Relaxed structures from a DFT study of AlH(CH3)2I adsorbed on Al-terminated Al3Ti(110)

They can include metastable forms and reference structures, such as a clean host or a free molecule. Learned potentials proposed many of the starting structures, and made any amorphous part.

A slab (Al67C2H7ITi18), relaxed in rev-vdW-DF2 with the first 48 atoms held:
95
Lattice="10.842 0 0 -2.7105 12.9145 0 0 0 27.5" pbc="T T F"
Al 1.355 2.152 6
Al 4.066 2.152 6
Al 6.776 2.152 6
Al 9.487 2.152 6
Al -1.355 6.457 6
Al 1.355 6.457 6
Al 4.066 6.457 6
Al 6.776 6.457 6
Al -1.355 10.762 6
Al 1.355 10.762 6
Al 4.066 10.762 6
Al 6.776 10.762 6
Al 0 0 7.355
Ti 2.711 0 7.355
Al 5.421 0 7.355
Ti 8.132 0 7.355
Ti 0 4.305 7.355
Al 2.71 4.305 7.355
Ti 5.421 4.305 7.355
Al 8.132 4.305 7.355
Al 0 8.61 7.355
Ti 2.711 8.61 7.355
Al 5.421 8.61 7.355
Ti 8.131 8.61 7.355
Al 1.355 2.152 8.71
Al 4.066 2.152 8.71
Al 6.776 2.152 8.71
Al 9.487 2.152 8.71
Al -1.355 6.457 8.71
Al 1.355 6.457 8.71
Al 4.066 6.457 8.71
Al 6.776 6.457 8.71
Al -1.355 10.762 8.71
Al 1.355 10.762 8.71
Al 4.066 10.762 8.71
Al 6.776 10.762 8.71
Ti 0 0 10.066
Al 2.711 0 10.066
Ti 5.421 0 10.066
Al 8.132 0 10.066
Al 0 4.305 10.066
Ti 2.71 4.305 10.066
Al 5.421 4.305 10.066
Ti 8.132 4.305 10.066
Ti 0 8.61 10.066
Al 2.711 8.61 10.066
Ti 5.421 8.61 10.066
Al 8.131 8.61 10.066
Al 1.352 2.147 11.408
Al 4.07 2.149 11.409
Al 6.781 2.151 11.398
Al 9.482 2.15 11.4
Al -1.355 6.454 11.404
Al 1.356 6.454 11.405
Al 4.062 6.457 11.403
Al 6.78 6.457 11.403
Al -1.361 10.765 11.413
Al 1.362 10.765 11.414
Al 4.07 10.757 11.414
Al 6.772 10.758 11.412
Ti 2.711 0.004 12.785
Ti 0.004 4.308 12.779
Ti 5.42 4.322 12.786
Ti 2.694 8.59 12.752
Ti 8.148 8.593 12.754
Al 8.132 4.334 12.95
Al 5.42 8.616 12.883
Ti 5.422 12.909 12.879
Al 0.01 0.008 12.969
Al 5.413 0.004 12.975
Al 2.712 4.318 12.962
Al 0 8.599 12.957
Al 6.735 2.226 14.028
Al 9.529 2.228 14.029
Al 1.373 2.164 14.061
Al 4.053 2.164 14.061
Al -1.354 6.466 14.059
Al 1.356 6.463 14.059
Al 4.063 6.482 14.06
Al 6.779 6.483 14.062
Al 3.985 10.651 14.113
Al 6.853 10.655 14.111
Al -1.331 10.755 14.062
Al 1.331 10.753 14.065
H 5.433 12.233 14.566
Al 8.137 0.524 15.869
H 5.574 0.28 16.431
H 10.704 0.288 16.417
I 5.422 10.182 16.544
C 6.459 0.727 16.91
C 9.818 0.72 16.906
H 6.224 1.779 17.139
H 10.047 1.771 17.149
H 6.619 0.214 17.875
H 9.667 0.193 17.864

A slab (Al67C2H7ITi18), relaxed in rev-vdW-DF2 with the first 48 atoms held:
95
Lattice="10.842 0 0 -2.7105 12.9145 0 0 0 27.5" pbc="T T F"
Al 1.355 2.152 6
Al 4.066 2.152 6
Al 6.776 2.152 6
Al 9.487 2.152 6
Al -1.355 6.457 6
Al 1.355 6.457 6
Al 4.066 6.457 6
Al 6.776 6.457 6
Al -1.355 10.762 6
Al 1.355 10.762 6
Al 4.066 10.762 6
Al 6.776 10.762 6
Al 0 0 7.355
Ti 2.711 0 7.355
Al 5.421 0 7.355
Ti 8.132 0 7.355
Ti 0 4.305 7.355
Al 2.71 4.305 7.355
Ti 5.421 4.305 7.355
Al 8.132 4.305 7.355
Al 0 8.61 7.355
Ti 2.711 8.61 7.355
Al 5.421 8.61 7.355
Ti 8.131 8.61 7.355
Al 1.355 2.152 8.71
Al 4.066 2.152 8.71
Al 6.776 2.152 8.71
Al 9.487 2.152 8.71
Al -1.355 6.457 8.71
Al 1.355 6.457 8.71
Al 4.066 6.457 8.71
Al 6.776 6.457 8.71
Al -1.355 10.762 8.71
Al 1.355 10.762 8.71
Al 4.066 10.762 8.71
Al 6.776 10.762 8.71
Ti 0 0 10.066
Al 2.711 0 10.066
Ti 5.421 0 10.066
Al 8.132 0 10.066
Al 0 4.305 10.066
Ti 2.71 4.305 10.066
Al 5.421 4.305 10.066
Ti 8.132 4.305 10.066
Ti 0 8.61 10.066
Al 2.711 8.61 10.066
Ti 5.421 8.61 10.066
Al 8.131 8.61 10.066
Al 1.357 2.152 11.411
Al 4.061 2.163 11.376
Al 6.773 2.158 11.414
Al 9.483 2.157 11.387
Al 6.77 6.448 11.433
Al 1.35 6.455 11.402
Al 4.062 6.457 11.37
Al 9.479 6.452 11.382
Al -1.351 10.757 11.408
Al 1.358 10.763 11.405
Al 4.071 10.759 11.411
Al 6.782 10.757 11.41
Ti -0.018 4.305 12.772
Ti 2.706 8.618 12.773
Ti 8.139 8.595 12.778
Ti 0.002 12.9 12.776
Ti 5.445 12.903 12.769
Al 2.664 4.326 12.9
Ti 5.383 4.307 12.888
Al 0.003 8.628 12.948
Al 5.441 0.005 12.972
Al 8.109 4.296 12.987
Al 5.428 8.6 12.979
Al -2.694 12.89 12.967
Al 4.001 2.088 13.973
Al 9.531 2.128 14.024
Al -1.327 6.469 14.006
Al 3.988 6.516 13.976
Al 6.862 2.062 14.134
Al 1.346 2.164 14.062
Al 1.332 6.466 14.053
Al -1.355 10.749 14.065
Al 6.784 10.75 14.065
Al 1.365 10.758 14.061
Al 4.078 10.772 14.067
Al 6.813 6.5 14.188
H 4.988 3.61 14.552
Al 5.49 4.87 15.779
H 6.947 7.411 16.37
C 6.91 6.312 16.472
H 3.081 4.412 16.635
H 7.934 5.943 16.628
I 6.735 2.629 16.86
C 3.915 5.051 16.969
H 3.536 6.084 17.034
H 6.365 6.17 17.427
H 4.189 4.737 17.991

A slab (Al67C2H7ITi18), relaxed in rev-vdW-DF2 with the first 48 atoms held:
95
Lattice="10.842 0 0 -2.7105 12.9145 0 0 0 27.5" pbc="T T F"
Al 1.355 2.152 6
Al 4.066 2.152 6
Al 6.776 2.152 6
Al 9.487 2.152 6
Al -1.355 6.457 6
Al 1.355 6.457 6
Al 4.066 6.457 6
Al 6.776 6.457 6
Al -1.355 10.762 6
Al 1.355 10.762 6
Al 4.066 10.762 6
Al 6.776 10.762 6
Al 0 0 7.355
Ti 2.711 0 7.355
Al 5.421 0 7.355
Ti 8.132 0 7.355
Ti 0 4.305 7.355
Al 2.71 4.305 7.355
Ti 5.421 4.305 7.355
Al 8.132 4.305 7.355
Al 0 8.61 7.355
Ti 2.711 8.61 7.355
Al 5.421 8.61 7.355
Ti 8.131 8.61 7.355
Al 1.355 2.152 8.71
Al 4.066 2.152 8.71
Al 6.776 2.152 8.71
Al 9.487 2.152 8.71
Al -1.355 6.457 8.71
Al 1.355 6.457 8.71
Al 4.066 6.457 8.71
Al 6.776 6.457 8.71
Al -1.355 10.762 8.71
Al 1.355 10.762 8.71
Al 4.066 10.762 8.71
Al 6.776 10.762 8.71
Ti 0 0 10.066
Al 2.711 0 10.066
Ti 5.421 0 10.066
Al 8.132 0 10.066
Al 0 4.305 10.066
Ti 2.71 4.305 10.066
Al 5.421 4.305 10.066
Ti 8.132 4.305 10.066
Ti 0 8.61 10.066
Al 2.711 8.61 10.066
Ti 5.421 8.61 10.066
Al 8.131 8.61 10.066
Al 1.356 2.151 11.406
Al 4.065 2.151 11.41
Al 6.778 2.153 11.409
Al 9.486 2.154 11.408
Al -1.355 6.461 11.411
Al 1.356 6.459 11.411
Al 4.063 6.454 11.409
Al 6.78 6.455 11.409
Al -1.359 10.766 11.409
Al 1.36 10.765 11.406
Al 4.07 10.762 11.377
Al 6.772 10.762 11.38
Ti 8.132 0 12.769
Ti 0.001 4.309 12.786
Ti 5.422 4.302 12.788
Ti 2.719 8.617 12.76
Ti 8.124 8.615 12.762
Ti 0.004 12.909 12.76
Al 5.421 8.587 12.945
Al 2.712 4.306 12.975
Al 8.132 4.309 12.968
Al 0.001 8.666 13.011
Al -2.703 12.896 12.979
Al 2.708 12.903 12.971
Al 6.756 10.745 14.009
Al 4.086 10.752 14.008
Al 1.362 2.142 14.057
Al 4.061 2.138 14.062
Al 6.778 2.151 14.065
Al 9.49 2.156 14.063
Al -1.356 6.473 14.063
Al 1.359 6.473 14.063
Al 4.061 6.465 14.065
Al 6.782 6.466 14.066
Al -1.372 10.783 14.171
Al 1.379 10.784 14.162
H -1.503 10.771 15.888
H 2.127 0.86 16.754
I 1.614 10.727 16.968
H 0.459 0.643 17.34
Al -0.992 11.318 17.421
C 1.509 0.352 17.512
H -1.484 8.98 18.396
H 1.803 0.745 18.498
C -1.698 10.015 18.703
H 8.051 10.116 18.797
H -1.267 10.162 19.706

A slab (Al67C2H7ITi18), relaxed in rev-vdW-DF2 with the first 48 atoms held:
95
Lattice="10.842 0 0 -2.7105 12.9145 0 0 0 27.5" pbc="T T F"
Al 1.355 2.152 6
Al 4.066 2.152 6
Al 6.776 2.152 6
Al 9.487 2.152 6
Al -1.355 6.457 6
Al 1.355 6.457 6
Al 4.066 6.457 6
Al 6.776 6.457 6
Al -1.355 10.762 6
Al 1.355 10.762 6
Al 4.066 10.762 6
Al 6.776 10.762 6
Al 0 0 7.355
Ti 2.711 0 7.355
Al 5.421 0 7.355
Ti 8.132 0 7.355
Ti 0 4.305 7.355
Al 2.71 4.305 7.355
Ti 5.421 4.305 7.355
Al 8.132 4.305 7.355
Al 0 8.61 7.355
Ti 2.711 8.61 7.355
Al 5.421 8.61 7.355
Ti 8.131 8.61 7.355
Al 1.355 2.152 8.71
Al 4.066 2.152 8.71
Al 6.776 2.152 8.71
Al 9.487 2.152 8.71
Al -1.355 6.457 8.71
Al 1.355 6.457 8.71
Al 4.066 6.457 8.71
Al 6.776 6.457 8.71
Al -1.355 10.762 8.71
Al 1.355 10.762 8.71
Al 4.066 10.762 8.71
Al 6.776 10.762 8.71
Ti 0 0 10.066
Al 2.711 0 10.066
Ti 5.421 0 10.066
Al 8.132 0 10.066
Al 0 4.305 10.066
Ti 2.71 4.305 10.066
Al 5.421 4.305 10.066
Ti 8.132 4.305 10.066
Ti 0 8.61 10.066
Al 2.711 8.61 10.066
Ti 5.421 8.61 10.066
Al 8.131 8.61 10.066
Al 6.768 2.148 11.424
Al 1.36 2.163 11.406
Al 4.064 2.164 11.376
Al 9.486 2.152 11.392
Al 9.473 6.447 11.414
Al 1.351 6.456 11.391
Al 6.774 6.454 11.356
Al -1.363 10.759 11.402
Al 1.348 10.764 11.4
Al 4.059 10.764 11.404
Al 6.773 10.762 11.405
Al 4.076 6.47 11.497
Ti 2.668 8.636 12.745
Ti 0.011 4.301 12.785
Ti 8.123 8.617 12.769
Ti -0.014 12.891 12.753
Ti 5.428 12.906 12.78
Al 8.149 4.235 12.928
Ti 5.414 4.308 12.922
Al 5.398 8.622 12.889
Al 2.728 12.882 12.943
Al 2.705 4.376 13.015
Al -0.028 8.625 12.951
Al 8.131 12.892 12.953
Al 6.84 6.513 13.945
Al 3.994 1.973 13.96
Al 9.517 2.12 14.04
Al 1.311 6.501 14.034
Al 1.342 2.142 14.053
Al -1.352 6.445 14.062
Al 4.052 10.74 14.067
Al -1.372 10.755 14.06
Al 1.341 10.751 14.054
Al 6.758 10.763 14.062
Al 6.816 2.088 14.174
Al 3.984 6.71 14.321
H 5.902 4.887 14.639
Al 4.621 3.962 15.532
C 4.586 7.082 16.223
H 4.908 8.137 16.225
H 5.411 6.488 16.654
H 2.436 4.645 16.753
I 6.693 2.611 16.899
H 3.725 6.996 16.905
C 3.378 4.158 17.049
H 3.143 3.154 17.435
H 3.836 4.736 17.864

A slab (Al67C2H7ITi18), relaxed in rev-vdW-DF2 with the first 48 atoms held:
95
Lattice="10.842 0 0 -2.7105 12.9145 0 0 0 27.5" pbc="T T F"
Al 1.355 2.152 6
Al 4.066 2.152 6
Al 6.776 2.152 6
Al 9.487 2.152 6
Al -1.355 6.457 6
Al 1.355 6.457 6
Al 4.066 6.457 6
Al 6.776 6.457 6
Al -1.355 10.762 6
Al 1.355 10.762 6
Al 4.066 10.762 6
Al 6.776 10.762 6
Al 0 0 7.355
Ti 2.711 0 7.355
Al 5.421 0 7.355
Ti 8.132 0 7.355
Ti 0 4.305 7.355
Al 2.71 4.305 7.355
Ti 5.421 4.305 7.355
Al 8.132 4.305 7.355
Al 0 8.61 7.355
Ti 2.711 8.61 7.355
Al 5.421 8.61 7.355
Ti 8.131 8.61 7.355
Al 1.355 2.152 8.71
Al 4.066 2.152 8.71
Al 6.776 2.152 8.71
Al 9.487 2.152 8.71
Al -1.355 6.457 8.71
Al 1.355 6.457 8.71
Al 4.066 6.457 8.71
Al 6.776 6.457 8.71
Al -1.355 10.762 8.71
Al 1.355 10.762 8.71
Al 4.066 10.762 8.71
Al 6.776 10.762 8.71
Ti 0 0 10.066
Al 2.711 0 10.066
Ti 5.421 0 10.066
Al 8.132 0 10.066
Al 0 4.305 10.066
Ti 2.71 4.305 10.066
Al 5.421 4.305 10.066
Ti 8.132 4.305 10.066
Ti 0 8.61 10.066
Al 2.711 8.61 10.066
Ti 5.421 8.61 10.066
Al 8.131 8.61 10.066
Al 1.357 2.157 11.372
Al 4.065 2.165 11.433
Al 6.778 2.159 11.392
Al 9.49 2.151 11.371
Al 6.779 6.449 11.397
Al 1.356 6.453 11.409
Al 4.062 6.458 11.383
Al 9.485 6.458 11.405
Al -1.355 10.756 11.409
Al 1.348 10.762 11.409
Al 4.062 10.767 11.411
Al 6.774 10.761 11.407
Ti 2.696 0 12.759
Ti 0.007 4.301 12.775
Ti 2.691 8.622 12.779
Ti 8.126 8.608 12.787
Ti 5.427 12.911 12.76
Ti 5.443 4.307 12.907
Al 8.166 4.251 12.861
Al 8.127 12.871 12.945
Al 5.416 0.013 12.981
Al 2.715 4.276 12.992
Al -0.014 8.615 12.973
Al 5.4 8.652 12.953
Al 1.309 2.127 13.988
Al 9.508 2.13 14.014
Al 4.001 6.536 14.009
Al 6.774 6.532 14.014
Al 6.83 2.084 14.099
Al 9.474 6.434 14.055
Al 1.328 6.463 14.059
Al -1.358 10.767 14.066
Al 1.34 10.777 14.064
Al 4.058 10.776 14.072
Al 6.763 10.772 14.071
Al 3.998 2.045 14.198
H 6.352 4.704 14.48
Al 5.031 3.92 15.652
H 3.728 1.102 16.313
C 3.811 2.203 16.371
H 2.814 2.598 16.624
I 7.36 2.718 16.796
H 3.536 5.583 16.975
H 5.237 6.099 17.042
C 4.574 5.22 17.065
H 4.469 2.352 17.245
H 4.676 4.755 18.059

A slab (Al67C2H7ITi18), relaxed in rev-vdW-DF2 with the first 48 atoms held:
95
Lattice="10.842 0 0 -2.7105 12.9145 0 0 0 27.5" pbc="T T F"
Al 1.355 2.152 6
Al 4.066 2.152 6
Al 6.776 2.152 6
Al 9.487 2.152 6
Al -1.355 6.457 6
Al 1.355 6.457 6
Al 4.066 6.457 6
Al 6.776 6.457 6
Al -1.355 10.762 6
Al 1.355 10.762 6
Al 4.066 10.762 6
Al 6.776 10.762 6
Al 0 0 7.355
Ti 2.711 0 7.355
Al 5.421 0 7.355
Ti 8.132 0 7.355
Ti 0 4.305 7.355
Al 2.71 4.305 7.355
Ti 5.421 4.305 7.355
Al 8.132 4.305 7.355
Al 0 8.61 7.355
Ti 2.711 8.61 7.355
Al 5.421 8.61 7.355
Ti 8.131 8.61 7.355
Al 1.355 2.152 8.71
Al 4.066 2.152 8.71
Al 6.776 2.152 8.71
Al 9.487 2.152 8.71
Al -1.355 6.457 8.71
Al 1.355 6.457 8.71
Al 4.066 6.457 8.71
Al 6.776 6.457 8.71
Al -1.355 10.762 8.71
Al 1.355 10.762 8.71
Al 4.066 10.762 8.71
Al 6.776 10.762 8.71
Ti 0 0 10.066
Al 2.711 0 10.066
Ti 5.421 0 10.066
Al 8.132 0 10.066
Al 0 4.305 10.066
Ti 2.71 4.305 10.066
Al 5.421 4.305 10.066
Ti 8.132 4.305 10.066
Ti 0 8.61 10.066
Al 2.711 8.61 10.066
Ti 5.421 8.61 10.066
Al 8.131 8.61 10.066
Al 1.351 2.148 11.412
Al 9.491 2.148 11.414
Al 4.06 2.155 11.413
Al 6.783 2.155 11.414
Al -1.351 6.456 11.398
Al 1.351 6.455 11.4
Al 4.063 6.452 11.409
Al 6.78 6.454 11.408
Al -1.352 10.762 11.403
Al 1.355 10.759 11.404
Al 4.066 10.759 11.405
Al 6.773 10.762 11.403
Ti 5.422 4.309 12.785
Ti 2.714 8.613 12.779
Ti 8.13 8.628 12.785
Ti 0.016 12.898 12.754
Ti 5.405 12.895 12.752
Al -0.001 0.006 12.883
Ti 0 4.3 12.879
Al 0 8.639 12.95
Al 2.72 4.313 12.97
Al 8.124 4.31 12.974
Al 5.422 8.623 12.962
Al 2.711 12.904 12.957
Al 1.397 6.532 14.029
Al 9.445 6.532 14.028
Al 1.433 2.045 14.111
Al 9.406 2.042 14.113
Al 4.09 2.146 14.062
Al 6.753 2.144 14.065
Al 4.083 6.469 14.061
Al 6.763 6.469 14.061
Al -1.353 10.788 14.062
Al 1.357 10.771 14.059
Al 4.067 10.768 14.06
Al 6.774 10.787 14.06
H 0.009 3.625 14.567
Al 0.001 4.832 15.869
H 2.566 4.592 16.425
H 8.278 4.59 16.423
I 0.003 1.573 16.544
C 1.68 5.032 16.909
C 9.163 5.03 16.908
H 1.913 6.083 17.145
H 8.93 6.082 17.143
H 1.524 4.512 17.871
H 9.318 4.51 17.869
